Relaxed structures from a DFT study of the reaction Si-O + NH3 → Si-NH2 + H-O of one molecule with one Si-O bond in amorphous SiO2 with one OH group to six Si (modelled as Si36O75H6)

They can include metastable forms, forms that only their symmetry keeps from distorting, and reference structures, such as a clean host or a free molecule. Many lattices were held, and may come from another functional. Learned potentials proposed many of the starting structures, and made any amorphous part.

A cell of the film with the gas or its products, at a minimum along the reaction's path (9 H, 1 N, 75 O and 36 Si atoms), relaxed in r2SCAN+rVV10:
121
Lattice="11.6697 0.0801 -0.1627 0.0801 11.7104 -0.3259 -0.1618 -0.3244 12.2447" pbc="T T T"
O 9.511 11.665 -0.323
H 8.374 9.352 -0.235
H 11.384 4.331 0.001
O 0.451 4.846 -0.039
O 1.768 8.423 0.077
O 2.019 2.73 0.163
Si 1.952 4.329 0.338
N 9.102 8.826 0.256
O 0.093 1.008 0.446
Si 1.68 1.175 0.378
Si 5.305 2.53 0.494
O 9.561 2.527 0.536
O 4.77 1.006 0.748
O 6.906 2.521 0.668
Si 10.262 1.078 0.84
H 9.63 9.497 0.816
Si 8.33 7.341 1.226
O 4.664 3.493 1.602
O 9.731 6.531 1.59
Si 1.373 8.536 1.654
O 2.36 0.646 1.754
O 7.011 6.464 1.836
O 0.341 9.797 1.765
O 2.335 4.714 1.861
O 4.372 10.577 1.879
Si 3.946 0.413 2.029
O 0.644 7.146 2.068
O 10.262 0.76 2.421
Si 3.78 4.464 2.547
O 8.212 8.465 2.523
Si 10.939 6.792 2.636
O 2.655 8.752 2.614
H 0.295 10.299 2.592
O 4.568 5.828 2.742
O 5.273 8.301 2.669
Si 5.847 6.807 2.881
Si 4.12 9.37 2.932
O 4.369 1.202 3.354
O 11.167 5.437 3.479
O 10.558 8.021 3.63
O 10.999 2.881 3.796
Si 9.111 8.73 3.823
Si 10.701 1.298 3.887
O 3.511 3.684 3.933
O 9.326 10.303 4.1
O 6.352 6.628 4.408
O 0.38 0.409 4.502
Si 3.895 2.227 4.496
Si 10.689 4.302 4.5
O 4.214 9.914 4.46
O 9.109 4.426 4.921
O 7.076 -0.049 4.952
O 9.531 1.077 4.981
Si 8.702 11.48 5.019
H 6.523 0.716 5.163
O 8.454 8.1 5.153
O 2.625 1.629 5.27
O 5.213 2.36 5.413
Si 7.183 7.254 5.63
Si 1.47 0.59 5.702
O 2.199 10.866 5.765
O 11.527 4.414 5.886
Si 3.743 10.357 5.942
Si 8.353 4.579 6.36
O 7.688 6.029 6.543
O 6.278 8.234 6.511
O 7.216 3.465 6.581
O 8.88 11.117 6.593
Si 5.644 3.164 6.747
O 4.512 -0.094 6.868
O 4.728 4.495 6.865
O 0.741 1.239 6.97
O 3.925 9.143 7.007
Si 11.079 4.572 7.438
O 9.465 4.46 7.535
O 2.443 5.725 7.664
Si 5.161 8.298 7.659
O 11.154 10.317 7.711
O 1.148 8.15 7.786
Si 9.867 11.299 7.849
O 5.41 2.148 7.977
Si 4.003 5.397 8.001
O 11.563 5.98 8.032
O 4.694 6.836 8.115
O 10.239 1.149 8.228
Si 4.792 0.69 8.271
Si 0.053 1.699 8.346
Si 1.318 6.642 8.382
O 0.037 3.297 8.473
Si 0.704 9.476 8.614
O 1.965 10.482 8.736
H 8.017 5.684 9.015
O 5.827 8.973 8.962
O 3.428 0.857 9.127
O 5.845 -0.132 9.169
O 9.153 10.94 9.247
O 4.092 4.513 9.34
O 7.17 5.594 9.468
O 0.879 1.16 9.611
Si 2.145 0.174 9.812
Si 5.844 10.306 9.852
O 1.654 6.822 9.969
O 0.293 9.047 10.135
Si 8.427 11.467 10.577
O 4.507 10.254 10.74
O 7.965 1.33 10.768
O 7.163 10.469 10.803
Si 4.308 4.287 10.909
Si 0.759 7.737 10.987
Si 7.136 5.334 11.069
O 11.043 7.064 11.215
O 4.69 2.728 11.265
O 2.193 0.009 11.42
O 7.968 3.95 11.369
O 5.554 5.17 11.437
H 4.392 10.945 11.411
O 2.91 4.671 11.632
H 11.162 6.183 11.623
H 9.575 8.099 11.796
Si 8.015 2.465 11.943
O 7.802 6.52 11.899

A cell of the film with the gas or its products, at a minimum along the reaction's path (9 H, 1 N, 75 O and 36 Si atoms), relaxed in r2SCAN+rVV10:
121
Lattice="11.6697 0.0801 -0.1627 0.0801 11.7104 -0.3259 -0.1618 -0.3244 12.2447" pbc="T T T"
H 11.471 4.358 -0.17
O 9.517 11.513 -0.241
O 0.508 4.937 0.042
H 7.786 9.319 -0.001
O 1.768 8.435 0.055
O 1.953 2.756 0.298
O 0.097 0.927 0.38
Si 1.68 1.173 0.382
Si 1.995 4.366 0.389
Si 5.298 2.438 0.465
O 9.546 2.401 0.474
H 9.354 9.228 0.482
O 6.902 2.486 0.604
Si 8.313 7.152 0.726
N 8.419 8.858 0.652
O 4.802 0.917 0.777
Si 10.284 0.98 0.834
O 9.676 6.573 1.395
O 4.662 3.405 1.568
O 7.037 6.661 1.605
Si 1.337 8.584 1.618
O 2.351 0.601 1.742
O 0.377 9.895 1.703
O 2.474 4.84 1.864
O 4.352 10.512 1.873
Si 3.926 0.351 2.038
O 0.537 7.235 2.032
H 7.971 9.203 2.174
O 10.323 0.769 2.436
Si 3.891 4.438 2.541
Si 10.798 6.902 2.524
H 0.259 10.349 2.548
O 2.605 8.72 2.615
O 5.191 8.21 2.663
O 4.852 5.68 2.777
Si 5.985 6.83 2.814
Si 4.077 9.313 2.928
O 7.806 9.09 3.165
O 4.297 1.12 3.391
O 11.011 5.58 3.413
O 10.328 8.154 3.425
O 11.028 2.994 3.656
Si 10.785 1.407 3.856
O 3.547 3.652 3.907
Si 9.1 8.957 4.099
O 6.725 6.655 4.236
Si 10.661 4.381 4.409
O 4.189 9.856 4.448
O 0.479 0.55 4.471
Si 3.914 2.206 4.511
O 9.646 10.418 4.515
O 9.089 4.447 4.86
O 7.268 0.044 5.011
O 9.661 1.261 5.012
H 6.672 0.799 5.118
O 2.676 1.704 5.405
O 5.276 2.327 5.364
O 8.63 8.142 5.421
Si 8.792 -0.03 5.505
Si 7.296 7.261 5.612
Si 1.501 0.646 5.735
O 11.537 4.482 5.774
O 2.228 10.909 5.762
Si 3.752 10.339 5.923
Si 8.373 4.563 6.32
O 6.187 8.143 6.357
O 7.246 3.447 6.52
O 7.684 6.006 6.554
Si 5.688 3.116 6.714
O 4.589 -0.149 6.816
O 4.709 4.405 6.843
O 8.945 11.481 6.783
O 0.678 1.213 6.987
O 3.906 9.122 6.996
Si 11.112 4.62 7.337
O 9.512 4.425 7.456
Si 5.139 8.223 7.572
O 2.427 5.705 7.674
O 11.207 10.342 7.668
O 1.234 8.192 7.799
O 5.541 2.071 7.933
O 11.546 6.055 7.912
Si 3.983 5.322 7.971
O 4.697 6.757 8.05
Si 9.992 11.37 7.995
Si 4.949 0.6 8.218
Si 0.189 1.786 8.41
O 0.122 3.386 8.386
Si 1.312 6.664 8.369
O 10.447 1.169 8.6
H 7.569 5.829 8.645
Si 0.759 9.525 8.603
O 1.971 10.588 8.729
O 6.095 11.439 8.73
O 5.866 8.851 8.869
O 3.647 0.765 9.146
O 7.03 5.223 9.168
O 4.058 4.418 9.301
O 9.299 10.801 9.33
O 1.214 1.42 9.583
Si 2.292 0.24 9.812
Si 5.918 10.19 9.756
O 1.565 6.795 9.973
O 0.342 9.1 10.118
O 4.562 10.219 10.624
Si 8.481 11.256 10.626
O 7.93 1.086 10.775
Si 7.151 5.047 10.763
O 7.208 10.256 10.752
Si 4.301 4.156 10.859
Si 0.713 7.77 10.982
O 7.987 3.696 11.11
O 4.629 2.59 11.237
O 5.627 4.962 11.338
O 10.969 7.191 11.252
H 4.486 10.865 11.344
O 2.271 0.076 11.42
O 7.938 6.246 11.479
O 2.954 4.61 11.618
H 11.065 6.325 11.686
Si 8.014 2.288 11.858

A cell of the film after the reaction (9 H, 1 N, 75 O and 36 Si atoms), relaxed in r2SCAN+rVV10:
121
Lattice="11.6697 0.0801 -0.1627 0.0801 11.7104 -0.3259 -0.1618 -0.3244 12.2447" pbc="T T T"
O 9.516 11.522 -0.234
H 11.459 4.36 -0.105
O 0.508 4.927 0.032
H 7.773 9.338 -0.005
O 1.754 8.437 0.052
O 1.953 2.749 0.311
O 0.104 0.919 0.407
Si 1.687 1.165 0.395
Si 1.995 4.359 0.385
Si 5.305 2.432 0.46
O 9.556 2.408 0.489
H 9.337 9.249 0.493
O 6.907 2.491 0.608
Si 8.3 7.168 0.719
N 8.401 8.875 0.651
O 4.816 0.908 0.77
Si 10.286 0.981 0.849
O 9.664 6.593 1.389
O 4.655 3.396 1.557
O 7.024 6.666 1.592
Si 1.328 8.589 1.617
O 2.37 0.59 1.749
O 0.365 9.898 1.704
O 2.477 4.845 1.856
O 4.374 10.502 1.875
Si 3.948 0.341 2.036
O 0.528 7.241 2.034
H 7.959 9.209 2.175
O 10.314 0.765 2.449
Si 3.889 4.428 2.535
Si 10.787 6.906 2.521
H 0.266 10.362 2.547
O 2.599 8.734 2.609
O 5.177 8.191 2.689
O 4.86 5.66 2.782
Si 5.985 6.817 2.816
Si 4.076 9.31 2.934
O 7.799 9.084 3.165
O 4.327 1.115 3.385
O 10.997 5.57 3.393
O 10.319 8.148 3.438
O 11.036 2.987 3.662
Si 10.784 1.401 3.868
O 3.533 3.636 3.894
Si 9.091 8.957 4.103
O 6.748 6.632 4.224
Si 10.664 4.379 4.403
O 0.475 0.538 4.479
Si 3.921 2.196 4.502
O 4.185 9.859 4.453
O 9.636 10.42 4.514
O 9.092 4.432 4.859
O 7.263 0.054 5.014
O 9.662 1.26 5.028
H 6.676 0.817 5.112
O 2.687 1.679 5.389
O 5.276 2.342 5.361
O 8.614 8.152 5.429
Si 8.786 -0.03 5.51
Si 7.296 7.244 5.607
Si 1.505 0.634 5.736
O 11.544 4.496 5.764
O 2.222 10.896 5.771
Si 3.75 10.336 5.931
Si 8.383 4.551 6.321
O 6.159 8.101 6.337
O 7.25 3.441 6.526
O 7.701 5.999 6.554
Si 5.687 3.129 6.713
O 4.582 -0.148 6.822
O 4.724 4.433 6.84
O 8.933 11.469 6.787
O 0.701 1.216 6.992
O 3.909 9.12 7.004
Si 11.124 4.622 7.33
O 9.525 4.41 7.452
Si 5.143 8.22 7.574
O 2.434 5.718 7.667
O 11.21 10.355 7.666
O 1.229 8.198 7.794
O 5.517 2.086 7.93
O 11.55 6.058 7.907
Si 3.987 5.332 7.977
Si 9.991 11.38 7.991
O 4.697 6.769 8.095
Si 4.935 0.613 8.22
Si 0.193 1.791 8.406
O 0.146 3.391 8.375
Si 1.314 6.67 8.363
O 10.438 1.187 8.57
H 7.569 5.823 8.642
Si 0.754 9.528 8.602
O 1.97 10.583 8.738
O 6.089 11.467 8.737
O 5.906 8.873 8.838
O 3.63 0.774 9.145
O 7.043 5.207 9.165
O 4.053 4.408 9.293
O 9.315 10.82 9.338
O 1.19 1.407 9.599
Si 5.929 10.201 9.743
Si 2.283 0.239 9.819
O 1.568 6.8 9.968
O 0.328 9.096 10.113
O 4.567 10.197 10.604
Si 8.489 11.274 10.629
O 7.214 10.276 10.746
O 7.946 1.107 10.778
Si 7.152 5.053 10.764
Si 4.302 4.147 10.852
Si 0.705 7.766 10.977
O 8.003 3.717 11.136
O 4.637 2.582 11.23
O 10.966 7.174 11.238
O 5.625 4.958 11.329
H 4.473 10.836 11.327
O 2.274 0.071 11.427
O 7.922 6.271 11.469
O 2.951 4.595 11.608
H 11.068 6.303 11.661
Si 8.025 2.301 11.87

A cell of the film after the gas was taken out (6 H, 75 O and 36 Si atoms), relaxed in r2SCAN+rVV10:
117
Lattice="11.6697 0.0801 -0.1627 0.0801 11.7104 -0.3259 -0.1618 -0.3244 12.2447" pbc="T T T"
O 9.551 11.665 -0.372
H 11.442 4.313 -0.25
O 7.986 6.88 -0.149
O 2.037 2.726 0.014
Si 1.975 4.318 0.247
O 1.669 8.493 0.154
Si 1.716 1.181 0.325
O 0.139 0.99 0.44
Si 5.371 2.534 0.493
O 9.625 2.528 0.502
O 4.858 1.002 0.741
O 6.971 2.583 0.679
Si 10.298 1.058 0.807
Si 8.294 7.03 1.423
O 4.678 3.481 1.589
O 2.428 0.709 1.706
O 9.721 6.299 1.739
Si 1.351 8.559 1.746
O 2.28 4.618 1.808
O 4.368 10.561 1.859
Si 3.997 0.413 2.003
O 8.454 8.544 2.02
O 0.405 9.852 1.99
O 0.6 7.165 2.141
O 7.049 6.327 2.214
O 10.284 0.789 2.397
Si 3.726 4.419 2.499
O 4.442 5.836 2.644
O 2.708 8.674 2.63
Si 10.944 6.737 2.736
O 5.325 8.284 2.687
H 0.448 10.364 2.809
Si 4.145 9.356 2.921
Si 5.705 6.75 3.016
O 4.414 1.184 3.342
Si 9.033 8.786 3.533
O 11.273 5.443 3.63
O 10.428 7.968 3.666
O 11.061 2.862 3.838
Si 10.722 1.283 3.87
O 3.501 3.662 3.901
O 9.235 10.325 3.917
O 4.237 9.915 4.441
O 0.39 0.374 4.495
Si 3.912 2.212 4.47
Si 10.74 4.262 4.573
O 5.949 6.558 4.608
O 8.016 8.149 4.597
O 7.056 -0.018 4.939
O 9.145 4.368 4.932
Si 8.687 11.457 4.946
O 9.542 1.045 4.951
H 6.524 0.757 5.167
O 2.642 1.607 5.237
O 5.229 2.382 5.387
Si 7.051 7.301 5.538
Si 1.482 0.585 5.691
O 2.21 10.859 5.755
Si 3.76 10.363 5.922
O 11.527 4.354 5.987
Si 8.358 4.654 6.333
O 7.846 6.177 6.369
O 8.912 10.999 6.492
O 7.142 3.636 6.583
O 6.371 8.322 6.559
Si 5.601 3.198 6.731
O 4.519 -0.075 6.827
O 0.764 1.271 6.948
O 4.601 4.463 6.851
O 3.955 9.152 6.984
Si 11.034 4.54 7.519
O 9.411 4.51 7.56
Si 5.193 8.325 7.655
O 11.141 10.274 7.71
O 2.42 5.716 7.831
Si 9.838 11.239 7.792
O 5.415 2.154 7.948
O 1.109 8.097 7.864
Si 4 5.412 8.019
O 4.74 6.83 8.013
O 10.208 1.09 8.12
O 11.53 5.928 8.139
Si 4.781 0.698 8.241
Si 0.017 1.649 8.323
Si 1.267 6.616 8.519
O -0.063 3.237 8.551
Si 0.679 9.451 8.651
O 1.966 10.433 8.723
O 5.805 8.967 8.993
O 5.815 -0.137 9.14
O 3.394 0.858 9.067
H 8.203 5.751 9.121
O 9.091 10.948 9.185
O 4.241 4.57 9.367
O 0.83 1.072 9.579
O 7.347 5.789 9.568
Si 2.137 0.138 9.774
Si 5.836 10.321 9.858
O 1.539 6.828 10.107
O 0.247 9.088 10.178
Si 8.429 11.464 10.561
O 4.486 10.268 10.727
O 7.989 1.351 10.761
O 7.136 10.525 10.802
Si 4.409 4.318 10.934
Si 7.234 5.394 11.128
Si 0.632 7.788 11.086
O 4.783 2.753 11.263
O 10.91 7.156 11.339
O 2.219 -0.009 11.382
O 8.057 3.999 11.389
H 4.369 10.961 11.391
O 5.654 5.205 11.481
O 3.001 4.69 11.643
H 11.038 6.268 11.715
Si 8.076 2.483 11.931
O 0.337 4.545 12.083

A cell of the film with the gas or its products, at a minimum along the reaction's path (9 H, 1 N, 75 O and 36 Si atoms), relaxed in r2SCAN+rVV10:
121
Lattice="11.7475 0.0264 -0.0917 0.0264 11.8436 -0.0586 -0.0916 -0.0584 12.0127" pbc="T T T"
Si 2.701 6.475 0.087
Si 5.507 10.443 0.054
O 9.614 5.808 0.228
O 9.071 10.755 0.242
Si 9.989 7.366 0.278
O 1.866 7.82 0.446
O 0.434 10.005 0.436
Si 9.436 0.445 0.586
O 1.966 5.151 0.613
Si 10.036 4.312 0.682
O 4.179 6.706 0.714
O 11.047 0.493 0.824
O 5.903 11.76 0.9
O 4.84 9.309 0.982
Si 2.599 1.572 1.163
O 1.863 0.162 1.428
Si 0.453 11.283 1.411
O 8.819 3.626 1.495
O 11.376 4.394 1.567
O 1.692 2.778 1.706
O 10.52 7.796 1.738
Si 4.699 7.875 1.712
Si 1.232 4.316 1.774
O 8.773 1.01 1.94
O 4.011 1.558 1.939
O 6.533 2.28 1.978
Si 5.523 1.03 2.083
O 6.143 7.482 2.334
Si 8.111 2.442 2.369
O 7.45 9.778 2.845
O 3.575 8.029 2.876
O 0.202 10.797 2.927
H 6.889 10.546 3.035
O 1.663 5.013 3.161
Si 10.161 7.605 3.301
Si 7.144 8.274 3.345
O 5.676 0.231 3.507
O 8.558 7.518 3.459
O 10.795 6.221 3.816
O 8.277 2.629 3.933
O 10.819 8.828 4.12
Si 3.277 8.814 4.247
Si 0.266 9.886 4.253
O 4.168 10.151 4.28
O 1.704 9.118 4.402
O 2.292 2.958 4.638
Si 1.915 4.534 4.675
Si 4.798 11.571 4.698
O 6.445 8.263 4.803
H 5.538 3.484 4.911
O 6.971 4.43 4.869
O 5.006 2.658 4.955
O 3.51 0.659 5.135
O 9.786 4.179 5.134
Si 10.802 5.401 5.207
Si 3.526 2.259 5.417
Si 8.299 3.542 5.373
O 3.182 5.259 5.353
H 3.279 6.225 5.437
O 0.55 4.766 5.534
H 6.719 5.147 5.473
O 3.884 7.87 5.461
O -0.008 10.843 5.523
H 9.092 1.211 5.635
O 5.826 11.404 5.95
Si 5.447 7.897 5.996
H 7.517 1.288 6.065
N 8.418 1.773 6.162
O 10.444 6.468 6.362
O 5.883 6.457 6.601
H 0.231 3.47 6.906
O 3.194 2.519 6.99
O 8.112 4.066 7.008
Si 11.707 10.837 7.048
O 5.563 9.028 7.128
H 8.675 1.778 7.151
Si 6.117 10.534 7.294
O 11.361 3.041 7.409
O 7.708 10.492 7.521
O 1.068 9.745 7.597
O 10.259 10.392 7.595
O 0.276 0.439 7.742
O 5.098 4.19 7.671
O 8.883 8.091 7.729
Si 10.012 6.901 7.848
Si 5.662 5.669 8.018
Si 3.66 3.589 8.091
O 2.175 7.431 8.203
Si 8.945 9.662 8.163
O 2.609 4.824 8.264
Si -0.017 1.824 8.516
Si 8.28 4.566 8.509
O 11.272 7.517 8.637
O 5.392 11.228 8.558
O 9.517 5.6 8.678
Si 1.9 8.943 8.7
O 4.56 6.5 8.846
O 3.362 9.623 8.812
O 6.987 5.487 8.892
Si 2.959 6.249 8.951
O 2.972 0.331 9.315
O 10.4 1.646 9.322
Si 4.031 10.953 9.4
O 1.2 2.198 9.507
O 3.762 2.834 9.516
O 8.394 3.314 9.55
H 11.19 7.478 9.61
O 8.885 9.787 9.775
Si 2.664 1.751 10.012
O 1.243 9.053 10.174
Si 9.472 2.431 10.381
O 2.611 6.257 10.51
O 4.322 10.804 10.971
O 8.834 1.285 11.336
O 11.133 7.715 11.294
Si 8.292 9.626 11.269
O 6.697 9.82 11.268
O 10.308 3.42 11.351
O 2.757 1.687 11.602
Si 0.708 8.635 11.626
O 8.603 8.142 11.829

A cell of the film with the gas or its products, at a minimum along the reaction's path (9 H, 1 N, 75 O and 36 Si atoms), relaxed in r2SCAN+rVV10:
121
Lattice="11.7475 0.0264 -0.0917 0.0264 11.8436 -0.0586 -0.0916 -0.0584 12.0127" pbc="T T T"
O 9.767 5.729 -0.095
Si 2.62 6.544 0.033
Si 5.515 10.45 0.13
O 9.275 10.634 0.086
Si 10.059 7.281 0.196
Si 9.557 0.345 0.386
Si 10.12 4.246 0.443
O 1.848 7.917 0.418
O 0.5 10.115 0.408
O 1.849 5.243 0.57
O 4.1 6.735 0.678
O 11.068 0.495 0.96
O 8.77 3.561 1.04
O 4.754 9.338 1.012
O 5.883 11.769 0.978
Si 2.586 1.551 1.208
O 8.601 0.934 1.53
O 11.314 4.335 1.517
Si 0.47 11.268 1.52
O 1.708 2.827 1.611
O 1.853 0.194 1.69
Si 1.178 4.334 1.715
O 10.6 7.456 1.704
Si 4.637 7.879 1.704
O 4.012 1.622 1.954
O 6.522 2.317 2.013
Si 8.144 2.406 1.997
Si 5.506 1.059 2.132
O 6.09 7.467 2.288
O 3.562 8.015 2.916
O 7.391 9.727 2.936
O 0.162 10.595 2.949
O 1.585 4.997 3.124
H 6.818 10.483 3.13
Si 10.135 7.341 3.248
O 8.534 7.449 3.309
Si 7.11 8.186 3.334
O 8.726 2.65 3.461
O 5.642 0.273 3.559
O 10.538 5.901 3.853
O 10.908 8.49 4.065
Si 3.297 8.784 4.307
Si 0.23 9.665 4.262
O 4.133 10.163 4.322
O 1.719 9.039 4.498
O 2.358 2.954 4.611
Si 1.939 4.519 4.617
O 7.324 4.355 4.814
O 6.481 8.029 4.816
Si 4.788 11.569 4.752
Si 8.504 3.228 4.939
H 5.482 3.598 4.915
O 5.063 2.727 4.978
O 3.226 5.267 5.219
O 3.569 0.713 5.254
Si 10.786 5.194 5.28
O 9.923 3.841 5.431
H 3.298 6.22 5.407
O 11.53 10.596 5.42
Si 3.581 2.323 5.471
O 0.595 4.721 5.519
O 3.93 7.842 5.506
H 7.176 4.849 5.64
H 7.252 1.442 5.836
O 5.847 11.358 5.958
N 8.086 1.983 6.059
Si 5.492 7.788 6.054
H 8.829 1.351 6.348
O 10.415 6.241 6.432
O 5.844 6.372 6.765
H 0.504 3.55 6.905
O 3.273 2.671 7.018
Si 11.627 10.872 6.999
O 5.666 8.98 7.118
H 7.806 3.167 7.185
O -0.04 0.599 7.342
Si 6.236 10.481 7.263
O 7.762 4.139 7.449
O 7.839 10.429 7.37
O 8.949 8.024 7.635
O 1.191 10.101 7.637
O 0.58 3.176 7.795
O 10.357 10.311 7.81
Si 10.021 6.81 7.88
O 2.567 5.11 8.091
O 2.17 7.68 8.145
Si 8.972 9.569 8.14
Si 3.45 3.748 8.194
O 4.997 4.246 8.159
Si 5.594 5.75 8.269
Si -0.002 1.818 8.401
O 11.326 7.413 8.598
O 5.636 11.162 8.598
Si 1.966 9.182 8.686
O 10.229 2.059 8.845
O 9.442 5.636 8.835
O 3.456 9.77 8.82
Si 8.123 4.704 8.907
Si 2.887 6.465 8.906
O 4.491 6.716 8.946
O 3.333 0.525 9.233
O 6.887 5.711 9.239
Si 4.233 11.044 9.397
O 3.092 3.069 9.615
H 11.268 7.467 9.57
O 0.935 1.458 9.678
O 8.706 9.582 9.727
O 8.303 3.465 9.948
Si 2.5 1.635 10.054
O 1.255 9.201 10.138
Si 9.555 2.467 10.245
O 2.454 6.36 10.449
O 9.166 1.103 11.027
O 4.431 10.855 10.974
O 10.565 3.296 11.21
O 11.137 7.847 11.246
Si 8.302 9.503 11.279
O 6.737 9.774 11.458
O 2.703 1.455 11.63
Si 0.721 8.75 11.58
O 8.619 8.041 11.895

A cell of the film after the reaction (9 H, 1 N, 75 O and 36 Si atoms), relaxed in r2SCAN+rVV10:
121
Lattice="11.7475 0.0264 -0.0917 0.0264 11.8436 -0.0586 -0.0916 -0.0584 12.0127" pbc="T T T"
O 9.736 5.735 -0.078
Si 2.611 6.529 0.032
Si 5.491 10.448 0.124
O 9.267 10.643 0.051
Si 10.036 7.287 0.197
Si 9.547 0.352 0.364
O 1.831 7.896 0.422
O 0.48 10.094 0.425
Si 10.103 4.254 0.454
O 1.844 5.222 0.562
O 4.09 6.726 0.68
O 11.059 0.495 0.939
O 4.739 9.33 1.006
O 5.845 11.773 0.969
O 8.761 3.56 1.055
Si 2.571 1.557 1.21
O 8.586 0.929 1.51
O 11.301 4.349 1.524
Si 0.456 11.27 1.513
O 1.678 2.818 1.625
O 1.844 0.188 1.665
Si 1.165 4.333 1.717
O 10.578 7.474 1.704
Si 4.623 7.874 1.703
O 3.991 1.63 1.969
O 6.507 2.315 2
Si 8.129 2.395 1.996
Si 5.486 1.062 2.128
O 6.077 7.467 2.29
O 3.546 8.014 2.914
O 7.373 9.736 2.912
O 0.146 10.624 2.954
O 1.58 5.008 3.117
H 6.811 10.496 3.12
Si 10.119 7.36 3.251
O 8.518 7.462 3.318
Si 7.095 8.199 3.329
O 8.699 2.613 3.469
O 5.636 0.275 3.553
O 10.528 5.923 3.857
O 10.89 8.514 4.064
Si 3.282 8.792 4.299
Si 0.216 9.686 4.262
O 4.121 10.169 4.307
O 1.705 9.053 4.49
O 2.34 2.969 4.612
Si 1.93 4.537 4.614
Si 4.771 11.578 4.74
O 7.322 4.351 4.808
O 6.462 8.062 4.811
Si 8.5 3.222 4.938
H 5.479 3.601 4.9
O 5.05 2.733 4.95
O 3.548 0.723 5.226
O 3.222 5.279 5.213
Si 10.776 5.203 5.277
O 9.926 3.839 5.405
H 3.296 6.232 5.4
O 11.523 10.613 5.425
Si 3.571 2.332 5.454
O 0.589 4.747 5.515
O 3.914 7.855 5.503
H 7.187 4.857 5.629
H 7.248 1.457 5.877
Si 5.477 7.807 6.049
O 5.815 11.375 5.958
N 8.084 2.003 6.086
H 8.827 1.38 6.395
O 10.392 6.232 6.441
O 5.839 6.39 6.755
H 0.519 3.547 6.885
O 3.284 2.671 7.006
Si 11.608 10.882 7.007
O 5.644 8.995 7.118
H 7.821 3.21 7.187
Si 6.206 10.499 7.262
O -0.039 0.606 7.361
O 7.795 4.187 7.443
O 7.808 10.455 7.366
O 8.921 8.046 7.591
O 1.157 10.091 7.652
O 0.584 3.184 7.78
O 10.321 10.34 7.802
Si 9.997 6.843 7.87
O 5.005 4.257 8.139
O 2.568 5.104 8.084
Si 8.942 9.584 8.121
Si 3.462 3.748 8.182
O 2.141 7.669 8.15
Si 5.588 5.766 8.258
Si -0.006 1.839 8.403
O 11.288 7.485 8.58
O 5.602 11.174 8.598
Si 1.941 9.171 8.692
O 10.224 2.097 8.836
O 3.433 9.761 8.809
Si 8.123 4.741 8.913
O 9.431 5.692 8.863
Si 2.877 6.459 8.902
O 4.478 6.726 8.93
O 3.287 0.512 9.238
O 6.873 5.732 9.238
Si 4.199 11.038 9.394
O 3.115 3.066 9.603
H 11.24 7.506 9.555
O 0.92 1.5 9.696
O 8.674 9.567 9.708
O 8.299 3.495 9.945
Si 2.492 1.65 10.057
Si 9.548 2.491 10.24
O 1.249 9.193 10.153
O 2.452 6.347 10.448
O 9.158 1.121 11.01
O 4.4 10.841 10.969
O 10.553 3.312 11.218
O 11.12 7.838 11.244
Si 8.282 9.507 11.264
O 6.72 9.789 11.452
O 2.708 1.485 11.634
Si 0.706 8.736 11.589
O 8.6 8.051 11.891

A cell of the film with the gas or its products, at a minimum along the reaction's path (9 H, 1 N, 75 O and 36 Si atoms), relaxed in r2SCAN+rVV10:
121
Lattice="12.1212 -0.1404 -0.359 -0.1419 11.7578 -0.3131 -0.3611 -0.3112 11.8695" pbc="T T T"
Si 3.306 7.623 -0.209
O 7.88 0.864 -0.006
O 9.57 10.177 0.007
Si 7.626 4.508 0.096
O 0.287 0.224 0.166
Si 1.869 0.576 0.264
Si 9.092 1.817 0.486
O 8.104 6.01 0.457
O 8.671 3.376 0.569
O 1.924 2.087 0.813
Si 2.301 3.648 0.782
O 6.203 4.279 0.779
O 2.414 11.212 0.908
O 3.538 7.119 1.298
O 3.784 3.75 1.362
Si 9.828 9.541 1.464
O 1.322 4.602 1.646
O 9.228 8.066 1.627
O 11.421 9.368 1.621
Si 8.09 6.942 1.803
O 9.64 1.32 1.912
Si 5.194 4.127 1.998
O 6.706 7.794 2.002
O 0.446 7.072 2.244
O 9.213 10.585 2.537
Si 2.097 10.908 2.471
O 5.031 5.501 2.822
Si 1.141 5.718 2.804
Si 3.935 6.692 2.811
O 1.676 9.375 2.808
O 5.774 2.963 2.943
Si 0.265 8.563 2.852
O 8.363 5.938 3.036
O 5.808 10.139 2.981
O 1.076 0.226 3.119
Si 9.584 0.398 3.227
Si 6.103 8.569 3.297
O 3.4 11.181 3.356
O 2.563 6.152 3.481
O 4.633 7.911 3.619
O 0.201 5.064 3.934
Si 4.88 11.071 3.928
H 7.481 0.904 4.007
H 8.242 6.205 3.962
O 11.755 8.277 3.969
O 10.956 0.499 4.071
O 3.515 2.353 4.075
O 8.429 0.893 4.232
O 5.709 0.781 4.275
Si 5.121 2.303 4.257
Si 0.422 0.903 4.418
O 0.693 2.494 4.457
O 7.114 8.506 4.531
H 2.95 2.419 4.855
H 8.159 11.081 4.904
Si 0.262 3.937 5.068
O 10.918 3.66 5.382
Si 11.241 8.446 5.486
O 4.898 10.575 5.479
O 5.619 3.062 5.576
O 9.69 8.862 5.583
O 1.154 0.17 5.668
H 4.36 9.826 5.763
N 7.927 10.613 5.784
Si 8.054 8.662 5.878
H 6.968 10.888 6.021
O 1.396 4.36 6.149
O 8.141 6.963 6.085
O 11.552 7.072 6.286
O 0.051 9.721 6.526
H 8.542 11.039 6.483
Si 0.54 11.226 6.731
Si 4.962 3.636 6.931
Si 10.374 3.887 6.889
O 8.921 4.577 6.915
O 3.448 3.006 7.04
O 4.852 5.243 6.966
O 11.558 0.202 7.241
H 5.591 5.718 7.396
Si 8.474 6.088 7.38
O 7.303 8.927 7.358
Si 2.008 3.644 7.464
O 10.396 2.479 7.679
O 11.451 4.841 7.661
Si 11.303 6.449 7.76
O 1.777 11.273 7.774
O 0.973 2.47 7.896
Si 11.722 1.614 8.012
O 5.912 3.09 8.124
O 9.756 6.726 8.183
O 7.166 6.002 8.341
O 2.269 4.671 8.678
Si 7.172 9.379 8.886
H 7.196 5.41 9.114
O 0.221 7.157 9.198
O 3.533 9.983 9.207
O 7.054 11.018 9.162
Si 2.095 10.71 9.253
O 5.829 8.753 9.55
O 8.495 8.821 9.63
O 0.94 9.652 9.643
O 10.117 10.874 9.63
Si 5.734 3.054 9.72
O -0.313 1.437 9.938
O 4.309 3.71 10.097
Si 2.958 4.603 10.136
O 5.824 1.507 10.182
Si 0.366 8.307 10.321
Si 4.63 9.528 10.315
O 6.945 3.974 10.367
Si 9.736 9.487 10.395
O 11.007 8.494 10.521
Si 10.987 0.395 10.629
O 3.292 6.103 10.639
O 2.233 0.133 10.682
Si 6.492 0.121 10.692
O 5.23 10.878 11.009
O 1.908 3.885 11.132
O 9.935 1.397 11.299
O 3.941 8.556 11.393
O 1.4 7.786 11.455
